Relaxed structures: amorphous SiO2/HfO2 with an oxide layer of 50% Li and 50% Mo

Each slab has the added oxide between SiO2 below and HfO2 above. Learned potentials melted, quenched and relaxed it. DFT then relaxed only its middle, for up to 12 steps.

A slab (Hf24Li4Mo4O110Si24), relaxed in r2SCAN:
166
Lattice="10.5 0 0 0 10.5 0 0 0 29" pbc="T T F"
O 3.696 0.195 5.299
O 1.957 2.213 5.337
O 0.95 10.071 5.386
O 6.264 9.827 5.5
O 7.103 7.134 5.673
O 8.821 9.131 5.682
Si 2.177 0.62 5.76
O 6.562 4.452 5.767
O 9.173 5.46 5.763
O 1.336 4.87 5.853
O 0.394 7.495 6.014
O 3.919 3.954 6.112
Si 7.304 8.705 6.128
Si 5.102 0.3 6.156
Si 2.313 3.588 6.203
Si 7.601 5.665 6.21
Si 10.387 9.056 6.17
O 5.554 1.892 6.276
Si 0.138 5.901 6.364
Si 5.445 3.518 6.57
O 2.238 0.575 7.368
O 4.855 10.169 7.64
O 6.982 8.707 7.741
O 10.259 9.547 7.713
O 2.057 3.175 7.751
O 7.612 5.646 7.832
O 0.058 5.784 7.979
O 5.776 3.847 8.16
Si 1.889 1.726 8.435
O 4.657 7.613 8.545
Si 5.565 8.991 8.506
O 0.335 1.472 8.832
Si 6.919 4.729 8.964
Si 10.296 10.442 9.042
O 2.8 9.182 9.343
O 3.089 1.3 9.438
O 7.95 3.466 9.384
O 2.02 6.699 9.369
O 8.783 0.55 9.454
Si 0.534 5.986 9.504
Si 3.311 7.661 9.553
O 5.216 9.803 9.967
Si 8.462 2.099 10.131
Si 3.628 10.402 10.092
O 6.325 5.594 10.174
O 9.764 6.735 10.245
O 0.633 4.601 10.303
O 0.393 9.864 10.483
O 4.021 4.388 10.84
O 7.255 1.458 11.018
O 3.915 7.486 11.042
O 9.704 2.552 11.051
O 4.608 1.879 11.231
O 1.934 2.696 11.204
Li 8.426 9.983 11.207
Si 0.505 3.459 11.448
Si 5.451 4.941 11.391
Si 3.46 3.034 11.6
O 2.86 10.349 11.56
Si 6.087 2.107 11.911
O 6.357 3.716 11.908
Si 9.573 6.891 11.876
Si 1.28 10.188 11.893
O 8.635 8.201 12.1
O 0.707 6.844 12.22
O 0.539 0.927 12.646
O 5.252 5.961 12.62
Si 4.445 7.381 12.567
O 0.397 3.935 12.972
O 8.97 5.842 12.972
O 5.582 8.431 13.029
O 1.165 9.11 13.112
O 8.529 10.459 13.11
O 3.602 3.303 13.173
O 6.073 1.607 13.395
O 3.107 7.351 13.485
Si 1.497 7.552 13.455
Hf 7.404 8.676 13.762
Mo 9.8 0.746 14.099
Hf 10.267 5.125 14.448
Hf 4.856 2.713 14.593
Li 7.31 5.563 14.605
O 4.074 0.507 14.701
O 8.95 2.169 14.684
O 0.79 6.912 14.77
O 6.259 4.021 14.985
O 6.795 10.083 15.047
O 1.294 1.458 15.13
O 7.736 7.497 15.27
O 9.805 10.116 15.39
O 8.763 4.685 15.676
O 1.057 4.152 15.781
Mo 5.136 10.26 15.841
O 4.555 8.585 16.04
O 3.541 3.053 16.146
O 5.941 1.736 16.18
Hf 7.576 3.139 16.264
Mo 1.557 2.56 16.432
Li 8.09 10.451 16.474
Li 0.982 7.484 16.882
O 8.431 1.588 17.356
O 0.149 2.102 17.426
Hf 7.728 7.418 17.414
O 4.451 0.317 17.452
O 2.688 6.435 17.514
O 9.69 6.917 17.515
O 6.954 9.321 17.522
O 5.865 6.609 17.573
Hf 4.643 2.416 17.843
O 2.567 1.843 17.938
O 6.387 3.604 17.873
Hf 3.987 7.867 17.925
O 2.394 9.086 18.074
O 9.723 9.862 18.151
Mo 9.591 0.925 18.729
O 0.849 4.314 18.695
O 4.136 4.114 18.899
Hf 5.916 5.241 19.046
O 7.937 5.393 18.956
Hf 9.941 5.634 19.029
Hf 2.84 0.191 19.11
Hf 2.512 5.329 19.134
O 4.645 9.228 19.389
O 7.665 7.925 19.521
Hf 6.58 9.59 19.494
O 7.905 0.905 19.633
O 0.802 1.051 19.581
O 4.312 6.599 19.623
O 4.438 1.469 19.662
O 0.975 6.734 19.694
O 2.631 0.247 21.254
O 6.136 0.247 21.254
O 9.634 0.247 21.255
O 2.639 5.498 21.254
O 6.14 5.497 21.251
O 9.636 5.496 21.253
O 2.639 8.026 21.448
O 6.137 8.025 21.446
O 9.639 8.024 21.449
O 2.64 2.774 21.454
O 6.141 2.776 21.451
O 9.639 2.775 21.452
Hf 0.888 1.663 21.74
Hf 4.391 1.665 21.739
Hf 7.889 1.662 21.74
Hf 0.889 6.914 21.736
Hf 4.388 6.913 21.734
Hf 7.888 6.913 21.733
Hf 2.64 4.249 22.841
Hf 9.639 4.249 22.84
Hf 6.141 4.252 22.839
Hf 2.637 9.5 22.839
Hf 6.137 9.497 22.838
Hf 9.637 9.499 22.839
O 0.886 0.294 23.213
O 4.385 0.295 23.21
O 7.887 0.296 23.215
O 0.889 5.544 23.209
O 4.391 5.545 23.208
O 7.888 5.548 23.212
O 0.888 3.103 23.268
O 4.392 3.105 23.265
O 7.89 3.106 23.265
O 0.887 8.354 23.261
O 4.388 8.353 23.262
O 7.886 8.354 23.258

A slab (Hf24Li4Mo4O110Si24), relaxed in r2SCAN:
166
Lattice="10.5 0 0 0 10.5 0 0 0 29" pbc="T T F"
O 8.274 3.358 5.217
O 6.327 1.685 5.298
O 5.627 4.313 5.532
O 10.084 5.055 5.626
O 4.597 10.316 5.658
O 1.891 0.118 5.757
Si 6.782 3.162 5.788
O 0.167 2.249 5.931
Si 9.652 3.538 6.073
O 1.067 7.062 6.079
O 9.02 7.674 6.098
O 9.786 10.264 6.058
Si 5.993 0.391 6.226
O 7.184 9.766 6.16
O 3.271 8.268 6.298
O 3.303 5.57 6.373
Si 10.114 6.482 6.436
Si 3.222 9.884 6.378
Si 0.534 0.724 6.46
Si 8.67 9.215 6.589
Si 4.653 4.762 6.798
Si 2.508 6.942 6.79
O 6.888 3.154 7.417
O 4.352 3.371 7.634
O 5.704 0.952 7.75
O 9.363 3.619 7.656
O 5.41 5.811 7.764
O 3.261 10.345 7.93
O 9.987 6.098 8.028
O 0.81 0.624 8.09
Si 5.638 2.513 8.223
O 8.748 9.251 8.21
O 2.224 7.022 8.383
Si 9.175 4.836 8.695
O 6.569 7.898 8.708
Si 2.168 0.381 8.98
O 7.698 5.417 8.959
Si 6.348 6.304 8.963
Si 7.866 8.645 9.418
O 5.792 2.592 9.796
Si 1.998 7.836 9.777
O 1.857 9.459 9.776
O 9.804 4.285 10.034
O 2.26 1.57 10.117
O 5.652 6.28 10.41
O 0.675 7.179 10.405
O 8.637 7.603 10.42
O 7.38 9.847 10.369
O 3.292 7.512 10.688
Si 6.51 2.483 11.243
O 8.079 2.862 11.196
Si 9.866 7.031 11.321
Si 4.737 7.294 11.302
Si 1.772 2.273 11.535
Si 9.418 3.838 11.604
O 5.381 8.74 11.645
O 0.254 2.789 11.739
Si 6.576 9.892 11.781
O 6.176 0.998 11.861
O 2.753 3.542 11.937
O 9.551 5.561 12.005
O 5.747 3.657 12.07
O 1.69 6 12.49
O 4.552 6.203 12.541
O 2.104 1.178 12.735
O 10.124 7.921 12.657
Si 5.528 4.949 12.977
O 7.426 9.476 13.07
O 8.95 3.651 13.347
Mo 2.563 4.824 13.319
O 10.186 0.073 13.467
O 6.933 5.506 13.508
Li 8.944 1.541 13.555
Li 10.374 5.755 13.837
Si 10.284 9.011 13.818
O 4.481 4.408 14.134
O 1.363 4.076 14.285
Si 8.045 4.597 14.326
Mo 1.64 0.459 14.378
O 1.344 9.088 14.405
O 2.675 6.301 14.774
O 7.642 0.999 14.896
O 9.292 8.536 15.023
Hf 7.457 9.513 15.077
O 8.964 5.595 15.21
O 3.133 0.364 15.327
O 7.087 3.693 15.323
O 5.655 8.807 15.299
O 0.754 1.516 15.398
Hf 5.07 3.99 16.134
O 3.397 2.965 16.249
Li 1.466 3.19 16.226
O 0.624 7.043 16.264
Mo 2.351 6.486 16.493
O 7.462 7.638 16.593
Hf 7.546 1.779 16.698
O 4.311 5.928 16.676
Mo 9.204 7.178 16.817
O 5.574 1.962 16.858
Li 7.991 4.655 16.899
Hf 5.225 7.981 17.047
O 1.823 4.857 17.092
O 3.096 8.133 17.108
O 8.176 10.391 17.138
Hf 3.68 1.257 17.248
O 8.921 3.084 17.385
O 6.228 4.433 17.671
O 5.134 9.932 17.722
O 9.099 5.851 17.898
O 9.648 8.468 17.952
O 2.15 10.45 18.044
O 2.047 2.636 18.432
O 2.015 6.613 18.786
O 5.759 7.084 18.767
Hf 2.219 8.584 19.038
Hf 8.98 10.158 19.045
O 7.49 1.429 19.055
Hf 2.016 4.615 19.162
O 4.062 1.35 19.295
O 10.187 1.356 19.319
Hf 8.989 3.06 19.327
Hf 5.739 0.265 19.428
Hf 5.735 5.263 19.379
Hf 1.69 1.083 19.59
O 3.91 4.409 19.795
O 0.24 4.015 19.889
O 7.395 4.151 19.948
O 3.81 9.188 19.941
O 7.329 9.431 19.878
O 0.537 9.476 19.865
O 2.091 0.168 21.53
O 5.592 0.171 21.532
O 9.083 0.172 21.531
O 2.091 5.419 21.535
O 5.593 5.423 21.536
O 9.084 5.423 21.537
O 2.095 2.893 21.726
O 5.596 2.895 21.731
O 9.094 2.896 21.729
O 2.094 8.142 21.728
O 5.594 8.144 21.732
O 9.093 8.145 21.729
Hf 0.345 4.008 22.017
Hf 3.845 4.008 22.017
Hf 7.344 4.013 22.02
Hf 0.344 9.256 22.013
Hf 3.846 9.257 22.014
Hf 7.343 9.262 22.017
Hf 2.095 1.42 23.113
Hf 5.595 1.422 23.117
Hf 9.093 1.423 23.116
Hf 2.094 6.671 23.118
Hf 5.595 6.672 23.121
Hf 9.093 6.673 23.12
O 0.342 0.127 23.483
O 3.843 0.126 23.485
O 7.342 0.128 23.493
O 0.346 2.568 23.542
O 3.844 2.567 23.543
O 7.345 2.57 23.544
O 0.343 5.377 23.488
O 3.844 5.377 23.491
O 7.342 5.379 23.499
O 0.345 7.819 23.543
O 3.844 7.819 23.545
O 7.345 7.821 23.546

A slab (Hf24Li4Mo4O110Si24), relaxed in r2SCAN:
166
Lattice="10.5 0 0 0 10.5 0 0 0 30" pbc="T T F"
O 10.432 10.447 5.458
O 2.629 0.649 5.559
O 0.204 5.222 5.556
O 7.85 9.579 5.581
O 0.784 2.546 5.736
O 2.8 4.302 5.675
O 8.093 5.905 5.747
O 5.471 4.987 5.787
O 6.049 7.687 5.94
O 9.876 7.841 5.909
Si 1.084 0.961 6.039
O 5.212 10.276 5.955
Si 1.238 4.073 6.137
Si 9.383 9.387 6.151
O 4.524 2.376 6.271
Si 6.55 6.152 6.254
Si 9.622 6.257 6.256
Si 6.425 9.243 6.339
Si 4.026 0.804 6.427
Si 4.257 4.004 6.371
O 1.032 0.646 7.627
O 1.184 4.244 7.749
O 6.723 6.075 7.848
O 9.28 9.691 7.756
O 4.113 4.438 7.928
O 9.85 6.064 7.875
O 6.734 9.429 7.941
O 3.598 0.367 7.96
Si 2.177 0.593 8.749
O 4.659 7.453 8.745
Si 8.024 10.09 8.704
O 7.815 1.216 8.795
Si 0.467 5.274 8.769
O 5.628 2.714 9.074
Si 5.88 6.412 9.16
Si 4.569 3.916 9.395
O 9.921 4.416 9.595
O 2.209 1.89 9.659
O 1.503 6.05 9.779
O 1.657 9.927 9.797
Si 6.987 2.122 9.875
O 5.525 5.073 9.972
O 8.146 9.339 10.074
Si 4.771 8.13 10.241
O 3.335 3.863 10.472
O 6.222 7.322 10.519
O 5.101 9.661 10.511
O 8.225 2.886 10.628
Si 2.203 2.783 10.999
Si 9.61 3.693 10.962
O 3.469 7.579 11.005
O 6.222 1.412 11.098
Si 2.031 6.829 11.137
Si 0.989 9.618 11.269
O 0.622 3.087 11.357
O 0.933 7.997 11.408
Si 8.538 9.202 11.643
O 9.97 10.074 11.646
Si 5.846 10.494 11.722
O 9.157 4.812 12.034
Li 7.212 6.622 12.142
O 8.682 7.734 12.16
O 2.879 2.116 12.315
O 7.199 9.88 12.349
O 1.993 10.214 12.379
O 2.064 6.026 12.553
O 4.636 0.104 12.783
Li 10.142 7.042 12.945
Si 3.117 0.671 13.016
Si 8.674 4.652 13.591
O 4.542 5.859 13.621
O 7.178 5.253 13.761
O 8.916 3.126 13.998
O 3.133 8.24 14.083
O 9.681 5.712 14.324
Mo 2.996 6.566 14.253
O 3.171 0.619 14.623
O 6.267 1.439 14.662
Li 4.551 9.68 14.713
O 5.986 8.469 14.826
O 8.732 8.438 15.045
O 1.426 6.291 15.209
O 0.884 1.426 15.323
Hf 5.818 5.64 15.251
Hf 9.713 2.449 15.721
O 5.429 3.795 15.843
Si 10.496 5.674 15.762
O 2.716 3.31 15.967
O 3.952 6.342 15.967
Mo 7.327 8.58 15.962
O 0.074 4.099 16.123
Mo 2.511 1.661 16.164
Mo 6.095 2.124 16.189
O 7.055 6.666 16.439
O 7.808 2.925 16.477
O 7.506 10.372 16.473
O 4.476 1.387 16.722
O 9.758 6.528 16.858
O 9.629 1.66 17.611
O 4.705 8.466 17.723
O 1.963 1.226 17.818
O 1.966 5.347 17.897
Hf 3.248 6.911 17.946
O 1.999 8.429 17.953
O 7.593 8.46 18.077
O 6.654 1.58 18.166
O 6.973 4.788 18.243
Hf 8.299 0.029 18.425
Hf 8.348 6.375 18.37
Li 3.219 9.948 18.44
Hf 8.183 3.072 18.687
O 9.497 4.542 18.803
O 10.076 9.839 18.791
O 4.668 6.53 19.339
Hf 5.756 8.492 19.395
Hf 0.527 1.316 19.494
Hf 0.829 5.084 19.464
O 9.979 6.914 19.485
Hf 0.798 8.427 19.521
O 4.396 3.245 19.601
O 4.638 10.285 19.635
Hf 5.427 1.585 19.845
Hf 5.651 4.797 19.775
O 9.035 1.56 19.877
O 1.375 3.124 19.994
O 2.014 6.761 20.019
O 7.132 10.154 20.035
O 7.224 6.707 20.116
O 1.722 10.245 20.118
O 6.924 3.154 20.25
O 5.765 8.48 21.535
O 0.585 1.347 21.744
O 0.643 5.039 21.658
O 5.796 5.167 21.723
O 0.588 8.402 21.721
O 3.103 8.458 21.796
O 3.121 1.34 21.941
O 5.915 1.493 21.853
O 3.181 4.996 21.855
Hf 2.28 3.204 22.083
O 8.376 4.697 22.145
Hf 2.074 6.659 22.101
Hf 7.107 10.153 22.089
Hf 1.992 10.155 22.165
Hf 7.317 6.523 22.272
O 8.351 8.549 22.316
O 8.426 1.065 22.741
Hf 7.228 3.002 23.231
Hf 4.591 8.431 23.21
Hf 9.954 4.883 23.329
Hf 4.71 5.132 23.364
Hf 10.013 8.224 23.367
Hf 4.643 1.245 23.463
Hf 10.188 1.545 23.462
O 3.867 3.209 23.533
O 0.951 3.208 23.608
O 5.939 6.961 23.646
O 0.76 6.635 23.671
O 3.447 6.749 23.699
O 5.886 9.968 23.659
O 8.82 6.575 23.79
O 0.359 10.119 23.815
O 3.336 10.092 23.772
O 9.038 3.155 24.171
O 6.399 4.488 24.15
O 6.168 1.935 24.47

A slab (Hf24Li4Mo4O110Si24), relaxed in r2SCAN:
166
Lattice="10.5 0 0 0 10.5 0 0 0 29" pbc="T T F"
O 8.019 7.15 5.13
O 6.321 9.27 5.236
O 5.318 6.712 5.382
O 4.869 4.063 5.523
O 8.17 0.663 5.586
Si 6.573 7.713 5.708
O 5.598 1.404 5.758
O 0.346 6.641 5.778
O 3.066 2.214 5.936
Si 6.651 0.181 6.022
O 2.818 5.676 6.029
Si 4.449 5.534 6.123
O 0.367 1.914 6.174
Si 9.285 6.987 6.169
Si 4.62 2.615 6.255
O 8.524 3.012 6.355
Si 9.27 1.555 6.451
O 1.88 10.378 6.501
Si 1.857 1.486 6.733
Si 1.638 6.504 6.779
O 9.398 8.479 6.821
O 8.886 5.684 7.051
O 2.342 7.92 7.099
O 6.735 7.722 7.328
Si 8.494 4.187 7.468
O 6.513 10.289 7.621
O 4.791 5.529 7.718
Si 1.972 9.331 7.734
O 9.37 0.597 7.774
O 4.869 2.918 7.857
Si 9.541 9.507 8.077
O 7.057 4.287 8.168
O 1.124 5.967 8.246
O 2.27 1.735 8.321
Si 6.81 8.898 8.438
O 9.59 3.572 8.495
Si 5.484 4.293 8.512
O 0.569 9.319 8.57
O 3.149 9.835 8.726
O 8.313 9.021 9.068
Si 3.211 0.864 9.391
O 5.607 8.522 9.458
O 7.597 1.857 9.622
Si 1.613 6.384 9.753
O 2.924 7.466 9.751
O 4.774 1.219 9.857
Si 9.022 2.728 9.89
O 5.198 4.204 10.054
Si 4.385 7.866 10.317
O 10.274 1.803 10.35
O 2.185 5.019 10.389
Si 6.281 1.447 10.548
O 0.499 7.148 10.548
O 2.297 0.884 10.723
O 4.983 6.574 11.018
Li 9.292 7.31 11.13
O 8.611 3.64 11.191
Li 1.591 8.481 11.332
O 6.582 10.49 11.269
Si 1.026 1.661 11.399
Si 5.106 5.042 11.441
O 4.179 8.929 11.581
O 9.35 9.236 11.718
O 6.34 2.451 11.813
O 1.486 3.102 11.906
Si 2.248 4.518 11.943
O 6.529 4.982 12.177
Si 7.4 3.616 12.309
O 3.851 4.469 12.26
Mo 5.722 9.448 12.545
O 0.596 0.698 12.625
O 9.304 6.113 12.756
O 1.593 5.653 12.871
O 6.68 8.098 12.914
O 1.02 8.394 13.142
Mo 10.081 9.705 13.188
Mo 0.181 6.622 13.686
O 7.795 3.479 13.86
O 5.278 10.182 14.004
O 8.721 10.452 14.072
O 9.477 8.14 14.336
O 2.384 3.385 14.356
O 5.294 3.631 14.483
Li 7.637 6.951 14.457
Si 6.805 3.908 15.143
O 0.105 5.903 15.199
Mo 3.673 3.918 15.317
O 6.905 5.477 15.498
O 0.445 10.028 15.546
O 3.538 5.671 15.579
Hf 8.896 9.392 15.951
O 7.42 8.116 16.086
O 3.073 0.191 16.158
Li 4.769 9.8 16.174
Si 1.83 9.675 16.323
O 6.9 2.89 16.374
O 2.21 8.118 16.371
O 3.739 2.881 16.747
O 8.495 0.711 16.797
Hf 6.744 6.652 17.34
O 4.971 8.232 17.431
Hf 3.29 6.754 17.464
O 5.217 0.477 17.819
O 1.954 5.323 17.803
O 5.049 5.576 17.841
O 9.523 9.252 17.831
Hf 6.992 1.582 17.892
O 8.285 5.58 17.904
O 1.49 10.175 17.919
Hf 10.166 0.941 18.126
Hf 3.145 1.273 18.085
O 1.246 2.247 18.27
O 8.915 2.365 18.696
O 6.943 7.923 19.062
Hf 5.241 9.324 19.137
O 6.542 2.996 19.155
O 3.056 7.881 19.162
O 3.556 2.848 19.288
Hf 1.723 4.123 19.299
Hf 8.448 4.277 19.358
Hf 5.035 4.312 19.466
Hf 8.674 8.776 19.579
Hf 1.46 8.901 19.585
O 7.014 10.443 19.64
O 3.42 10.486 19.737
O 10.36 4.792 19.84
O 10.276 0.034 19.905
O 10.382 7.789 19.862
O 3.315 5.298 19.995
O 6.787 5.335 20.015
O 1.603 4.115 21.549
O 1.598 9.366 21.544
O 5.108 9.367 21.545
O 8.602 9.369 21.544
O 5.098 4.117 21.552
O 8.608 4.119 21.551
O 1.607 1.394 21.732
O 5.101 1.395 21.737
O 8.604 1.394 21.737
O 1.604 6.641 21.742
O 5.103 6.643 21.739
O 8.601 6.643 21.74
Hf 3.353 0.277 22.023
Hf 6.852 0.278 22.025
Hf 10.354 0.275 22.024
Hf 3.353 5.524 22.034
Hf 6.852 5.527 22.031
Hf 10.352 5.524 22.034
Hf 1.605 2.859 23.13
Hf 5.102 2.86 23.132
Hf 8.606 2.86 23.13
Hf 1.603 8.11 23.128
Hf 5.104 8.111 23.128
Hf 8.603 8.114 23.129
O 3.349 4.15 23.508
O 6.853 4.153 23.502
O 10.357 4.153 23.508
O 3.35 9.401 23.491
O 6.855 9.406 23.5
O 10.352 9.404 23.499
O 3.353 1.707 23.557
O 6.852 1.713 23.553
O 10.356 1.71 23.551
O 3.355 6.961 23.56
O 6.851 6.964 23.557
O 10.351 6.963 23.557

A slab (Hf24Li4Mo4O110Si24), relaxed in r2SCAN:
166
Lattice="10.5 0 0 0 10.5 0 0 0 29" pbc="T T F"
O 5.676 0.878 5.053
O 5.989 3.707 5.185
O 4.788 8.552 5.269
O 7.83 5.786 5.46
O 5.156 6.067 5.815
Si 5.959 2.256 5.935
O -0.001 6.681 5.908
O 2.629 6.923 5.947
Si 5.198 10.013 5.872
Si 6.423 5.077 5.961
Si 4.192 7.309 6.175
O 2.158 2.069 6.329
O 1.403 4.589 6.324
Si 8.938 6.659 6.315
O 8.448 8.192 6.308
O 8.978 0.225 6.543
O 3.774 10.405 6.541
O 7.445 2.252 6.558
Si 1.363 6.176 6.648
O 10.113 2.678 6.851
O 6.44 9.789 6.893
O 4.737 2.256 7.035
Si 1.163 3.161 7.011
Si 3.377 1.341 7.125
Si 8.029 9.513 7.101
Si 8.837 1.728 7.156
O 6.666 4.734 7.555
O 8.926 6.031 7.826
O 4.245 7.67 7.772
O 1.363 6.406 8.275
O 6.693 7.176 8.396
Si 7.486 5.762 8.509
O 2.813 1.052 8.622
O 1.645 3.34 8.567
O 8.263 9.516 8.711
O 8.643 1.626 8.763
Si 5.213 7.354 9.013
Si 2.48 2.374 9.517
O 3.76 3.378 9.632
Si 8.479 0.24 9.703
O 4.907 5.973 9.812
Si 1.277 6.361 9.873
O 5.238 8.842 9.863
O 7.845 5.412 10.08
O 10.473 5.496 10.249
Si 3.969 4.781 10.45
O 0.975 7.907 10.359
O 7.118 0.254 10.583
O 2.548 5.6 10.575
O 9.754 10.145 10.555
O 1.659 1.98 10.832
Si 5.634 10.136 10.864
Si 9.117 5.879 11.016
O 4.786 1.073 11.082
Si 10.255 8.685 11.133
O 9.029 7.541 11.221
O 4.733 4.034 11.685
Si 4.635 2.405 12.111
O 5.553 9.359 12.297
Si 1.632 2.142 12.461
O 9.268 5.213 12.484
O 0.209 8.967 12.63
O 3.191 2.288 12.83
O 0.744 3.432 12.831
Li 8.114 7.942 13.033
O 1.13 0.814 13.203
O 5.717 2.283 13.299
O 3.703 7.293 13.295
O 8.009 9.925 13.289
Si 10.485 4.716 13.51
Mo 5.137 8.273 13.739
O 1.074 5.846 13.869
Si 0.787 9.878 13.85
O 6.522 7.255 14.038
O 9.301 1.776 14.236
O 9.285 7.471 14.432
O 2.034 9.064 14.437
Mo 8.249 0.323 14.726
O 4.154 4.173 14.718
Hf 2.273 7.151 14.836
O 9.727 4.217 14.868
Mo 5.335 3.013 15.039
O 4.931 9.361 15.049
O 10.18 9.951 15.055
O 6.696 0.945 15.202
Si 9.739 2.736 15.536
O 6.678 3.966 15.524
O 3.848 7.052 15.995
Mo 9.387 8.061 16.027
Li 6.86 5.774 16.089
O 8.023 9.424 16.059
O 0.646 2.476 16.277
O 0.725 7.517 16.345
Li 6.179 9.816 16.417
O 4.598 2.118 16.472
O 8.584 2.205 16.552
O 8.445 6.852 16.851
O 5.935 5.98 17.772
Hf 4.402 7.271 17.913
O 5.883 8.753 18.024
O 9.85 8.911 18.03
O 2.675 3.812 18.124
O 9.662 3.96 18.193
O 2.525 6.415 18.16
O 2.804 8.955 18.168
Hf 0.904 2.711 18.255
Hf 4.225 2.471 18.431
O 6.2 3.249 18.405
Li 7.381 7.371 18.357
Hf 1.123 7.862 18.395
Hf 8.121 2.472 18.474
O 2.355 1.352 18.747
O 7.62 0.598 19.006
O 10.005 1.42 19.04
O 4.718 0.77 19.387
Hf 6.127 4.99 19.577
Hf 9.473 10.072 19.614
Hf 2.627 5.111 19.702
O 7.843 6.102 19.664
O 0.611 6.395 19.712
Hf 6.151 9.829 19.674
Hf 2.898 10.185 19.716
Hf 9.541 5.127 19.811
O 4.429 6.161 19.772
O 0.946 9.238 20.076
O 8.003 3.591 20.226
O 4.302 3.659 20.154
O 0.943 3.765 20.157
O 7.91 8.884 20.22
O 4.396 8.885 20.268
O 2.654 4.861 21.838
O 6.152 4.864 21.837
O 9.645 4.865 21.838
O 2.653 10.111 21.839
O 6.153 10.115 21.839
O 9.646 10.116 21.84
O 2.658 2.335 22.03
O 6.158 2.338 22.035
O 9.657 2.34 22.036
O 2.658 7.586 22.031
O 6.158 7.588 22.036
O 9.656 7.59 22.036
Hf 0.907 3.452 22.322
Hf 4.407 3.453 22.322
Hf 7.906 3.455 22.325
Hf 0.908 8.702 22.323
Hf 4.409 8.702 22.324
Hf 7.906 8.705 22.327
Hf 2.658 0.866 23.422
Hf 6.157 0.867 23.425
Hf 9.656 0.869 23.425
Hf 2.658 6.115 23.421
Hf 6.158 6.115 23.424
Hf 9.656 6.118 23.424
O 0.91 2.014 23.849
O 4.405 2.014 23.849
O 0.904 4.823 23.79
O 4.407 4.822 23.794
O 7.902 4.825 23.797
O 0.91 7.263 23.848
O 4.407 7.264 23.849
O 0.904 10.073 23.792
O 4.408 10.073 23.795
O 7.903 10.076 23.799
O 7.909 2.017 23.851
O 7.909 7.267 23.851
